Relaxed point defects in Zr5Pb3Zn (P63/mcm)

Each is one defect in a periodic cell, named by the atoms that it adds and removes. Nearby atoms may have rearranged, and its site needn't be the most stable one. Unless it was free, the lattice is the bulk crystal's, which may come from another functional.

One Zr vacancy (Pb18Zn6Zr29, net moment 1.1 μB), relaxed in r2SCAN:
53
Lattice="8.7774 0 -5.9434 -4.3887 7.6014 -5.9434 4.3887 7.6014 5.9434" pbc="T T T"
Zn 4.409 7.613 -8.915
Pb 7.111 2.969 -7.399
Zr 5.517 5.611 -7.444
Pb -0.981 7.604 -7.427
Zr 2.105 7.581 -7.443
Zr 5.569 9.597 -7.434
Pb 7.089 12.289 -7.428
Zr 4.402 2.542 -5.943
Zr 0 5.068 -5.921
Zn 4.394 7.598 -5.943
Pb 1.68 2.919 -4.458
Pb 6.127 4.674 -4.488
Zr 3.251 5.581 -4.453
Zr -2.07 7.626 -4.453
Pb 1.021 7.597 -4.458
Pb 9.761 7.56 -4.488
Pb 6.094 10.552 -4.459
Pb 1.702 12.25 -4.459
Zr 7.618 1.973 -4.443
Zr 6.677 7.619 -4.443
Zr 3.265 9.59 -4.444
Zr 7.617 13.235 -4.444
Zr 4.389 2.56 -2.972
Zr 8.777 5.068 -3.035
Zn 4.389 7.578 -2.972
Zr -0.023 10.122 -2.972
Zr 8.8 10.122 -2.972
Zr 4.389 12.669 -2.972
Zr 0 5.068 -2.909
Zr 1.16 1.973 -1.5
Pb 7.098 2.919 -1.485
Pb 2.65 4.674 -1.456
Zr 5.527 5.581 -1.491
Pb -0.984 7.56 -1.456
Zr 2.1 7.619 -1.5
Pb 7.756 7.597 -1.485
Zr 10.848 7.626 -1.491
Zr 5.512 9.59 -1.499
Pb 2.683 10.552 -1.484
Pb 7.075 12.25 -1.484
Zr 1.16 13.235 -1.499
Zn 0 0.006 0
Zr 4.375 2.542 0
Zr 8.777 5.068 -0.023
Zn 4.383 7.598 0
Zr 0 10.12 0
Pb 1.666 2.969 1.456
Zr 3.26 5.611 1.5
Zr 6.672 7.581 1.499
Pb 9.758 7.604 1.484
Zr 3.208 9.597 1.491
Pb 1.688 12.289 1.485
Zn 4.368 7.613 2.972

One Zn vacancy (Pb18Zn5Zr30), relaxed in r2SCAN:
53
Lattice="8.7774 0 -5.9434 -4.3887 7.6014 -5.9434 4.3887 7.6014 5.9434" pbc="T T T"
Zn 4.389 7.601 -8.795
Pb 7.088 2.927 -7.43
Zr 5.557 5.577 -7.404
Pb -1.009 7.601 -7.43
Zr 2.051 7.601 -7.404
Zr 5.557 9.626 -7.404
Pb 7.088 12.276 -7.43
Zn 4.389 7.601 -5.96
Zr 4.383 2.537 -5.943
Zr 0.006 5.064 -5.943
Zr 7.671 1.916 -4.49
Pb 6.099 4.639 -4.45
Zr -2.177 7.601 -4.49
Pb 0.968 7.601 -4.45
Pb 6.099 10.564 -4.45
Zr 7.671 13.287 -4.49
Pb 1.687 2.922 -4.45
Zr 3.235 5.604 -4.443
Zr 6.695 7.601 -4.443
Pb 9.792 7.601 -4.45
Zr 3.235 9.599 -4.443
Pb 1.687 12.281 -4.45
Zr 4.389 2.529 -2.972
Zr -0.004 5.065 -2.972
Zr 8.782 5.065 -2.972
Zn 4.389 7.601 -2.972
Zr -0.004 10.138 -2.972
Zr 8.782 10.138 -2.972
Zr 4.389 12.674 -2.972
Zr 1.106 1.916 -1.454
Pb 7.09 2.922 -1.493
Pb 2.678 4.639 -1.493
Zr 5.542 5.604 -1.5
Pb -1.014 7.601 -1.493
Zr 2.082 7.601 -1.5
Pb 7.81 7.601 -1.493
Zr 10.954 7.601 -1.454
Zr 5.542 9.599 -1.5
Pb 2.678 10.564 -1.493
Pb 7.09 12.281 -1.493
Zr 1.106 13.287 -1.454
Zr 4.395 2.537 0
Zr 0 5.074 0
Zr 8.771 5.064 0
Zn 4.389 7.601 0.017
Zr 0 10.128 0
Pb 1.69 2.927 1.487
Zr 3.22 5.577 1.46
Zr 6.726 7.601 1.46
Pb 9.786 7.601 1.487
Zr 3.22 9.626 1.46
Pb 1.69 12.276 1.487
Zn 4.389 7.601 2.852

One Pb vacancy (Pb17Zn6Zr30), relaxed in r2SCAN:
53
Lattice="8.7774 0 -5.9434 -4.3887 7.6014 -5.9434 4.3887 7.6014 5.9434" pbc="T T T"
Zn 4.069 7.601 -8.767
Pb 7.066 2.937 -7.473
Pb 2.695 4.986 -7.457
Pb 2.695 10.216 -7.457
Pb 7.066 12.265 -7.473
Zr 5.62 5.67 -7.423
Zr 5.62 9.533 -7.423
Pb -0.895 7.601 -7.265
Zn 3.943 7.601 -6.088
Zr 4.357 2.58 -5.97
Zr 8.734 5.065 -5.955
Zr 8.734 10.138 -5.955
Zr 4.357 12.622 -5.97
Zr 6.604 7.601 -4.658
Zr 7.646 2.04 -4.581
Zr 1.047 7.601 -4.586
Zr 7.646 13.163 -4.581
Pb 1.67 2.868 -4.482
Pb 6.061 4.67 -4.453
Pb 9.696 7.601 -4.477
Pb 6.061 10.532 -4.453
Pb 1.67 12.334 -4.482
Zr -2.236 7.601 -4.412
Zr 3.199 5.543 -4.344
Zr 3.199 9.66 -4.344
Zr 4.344 2.523 -2.997
Zr 8.735 5.039 -2.976
Zr 0.045 5.052 -3.012
Zn 4.368 7.601 -2.999
Zr 0.045 10.15 -3.012
Zr 8.735 10.163 -2.976
Zr 4.344 12.679 -2.997
Pb -0.867 7.601 -1.659
Zr 10.837 7.601 -1.564
Zr 1.16 1.979 -1.498
Zr 5.559 5.55 -1.505
Zr 2.155 7.601 -1.479
Pb 7.744 7.601 -1.501
Zr 5.559 9.653 -1.505
Zr 1.16 13.223 -1.498
Pb 2.691 4.645 -1.432
Pb 2.691 10.557 -1.432
Zr 4.397 2.575 0.024
Zn 4.481 7.601 0.037
Zr 4.397 12.628 0.024
Pb 1.692 2.943 1.486
Zr 3.191 5.636 1.481
Pb 9.85 7.601 1.454
Zr 3.191 9.566 1.481
Pb 1.692 12.259 1.486
Zr 6.809 7.601 1.608
Zn 4.406 7.601 2.935
Zn 4.351 7.601 5.862
